Relaxed crystal structures

Ba4SrBi3O12 (Im-3m), relaxed in r2SCAN:
{"group": "Im-3m", "cell": {"a": 8.73}, "sites": [["Ba", "8c", 0.25, 0.25, 0.25], ["Sr", "2a", 0, 0, 0], ["Bi", "6b", 0, 0.5, 0.5], ["O", "12d", 0.25, 0, 0.5], ["O", "12e", 0.2664, 0, 0]]}

Ba5SnI5 (C2/m), relaxed in r2SCAN:
{"group": "C2/m", "cell": {"a": 15.905, "b": 7.048, "c": 10.054, "beta": 108.65}, "sites": [["Ba", "2a", 0, 0, 0], ["Ba", "4i", 0.3432, 0, 0.1593], ["Ba", "4i", 0.3443, 0, 0.6828], ["Sn", "2b", 0, 0.5, 0], ["I", "2d", 0, 0.5, 0.5], ["I", "4i", 0.1673, 0, 0.828], ["I", "4i", 0.1753, 0, 0.3389]]}

Ba5Te3I3 (C2/m), relaxed in r2SCAN:
{"group": "C2/m", "cell": {"a": 15.633, "b": 6.998, "c": 9.912, "beta": 107.31}, "sites": [["Ba", "2a", 0, 0, 0], ["Ba", "4i", 0.3339, 0, 0.1605], ["Ba", "4i", 0.3344, 0, 0.6797], ["Te", "2b", 0, 0.5, 0], ["I", "2d", 0, 0.5, 0.5], ["Te", "4i", 0.1699, 0, 0.8382], ["I", "4i", 0.1657, 0, 0.342]]}

Cs4BaI5 (R-3m), relaxed in r2SCAN:
{"group": "R-3m", "cell": {"a": 5.262, "c": 68.228}, "sites": [["Cs", "6c", 0, 0, 0.2014], ["Cs", "6c", 0, 0, 0.3961], ["Ba", "3a", 0, 0, 0], ["I", "3b", 0, 0, 0.5], ["I", "6c", 0, 0, 0.0971], ["I", "6c", 0, 0, 0.3056]]}

Cs4BaI5 (I4/m), relaxed in r2SCAN:
{"group": "I4/m", "cell": {"a": 12.025, "c": 7.593}, "sites": [["Ba", "2a", 0, 0, 0], ["Cs", "8h", 0.1977, 0.4081, 0], ["I", "2b", 0, 0, 0.5], ["I", "8h", 0.277, 0.0957, 0]]}

Ba5GeBr5 (C2/m), relaxed in r2SCAN:
{"group": "C2/m", "cell": {"a": 15.061, "b": 6.651, "c": 9.48, "beta": 108.51}, "sites": [["Ba", "2a", 0, 0, 0], ["Ba", "4i", 0.3439, 0, 0.6806], ["Ba", "4i", 0.344, 0, 0.1625], ["Ge", "2b", 0, 0.5, 0], ["Br", "2d", 0, 0.5, 0.5], ["Br", "4i", 0.1708, 0, 0.8334], ["Br", "4i", 0.1749, 0, 0.3369]]}

Ba5SiI4 (I4/m), relaxed in r2SCAN:
{"group": "I4/m", "cell": {"a": 11.114, "c": 6.966}, "sites": [["Ba", "2a", 0, 0, 0], ["Ba", "8h", 0.2287, 0.4028, 0], ["Si", "2b", 0, 0, 0.5], ["I", "8h", 0.0911, 0.6911, 0]]}

Rb4BaF5 (I4/m), relaxed in r2SCAN:
{"group": "I4/m", "cell": {"a": 11.243, "c": 5.06}, "sites": [["Ba", "2a", 0, 0, 0], ["Rb", "8h", 0.2396, 0.3865, 0], ["F", "2b", 0, 0, 0.5], ["F", "8h", 0.1661, 0.1586, 0]]}

Rb4BaOF4 (I4/m), relaxed in r2SCAN:
{"group": "I4/m", "cell": {"a": 11.314, "c": 5.027}, "sites": [["Ba", "2a", 0, 0, 0], ["Rb", "8h", 0.2791, 0.3865, 0], ["O", "2b", 0, 0, 0.5], ["F", "8h", 0.1387, 0.1923, 0]]}

Ba5GeBr4 (I4/m), relaxed in r2SCAN:
{"group": "I4/m", "cell": {"a": 10.616, "c": 6.68}, "sites": [["Ba", "2a", 0, 0, 0], ["Ba", "8h", 0.215, 0.4015, 0], ["Ge", "2b", 0, 0, 0.5], ["Br", "8h", 0.0973, 0.6942, 0]]}
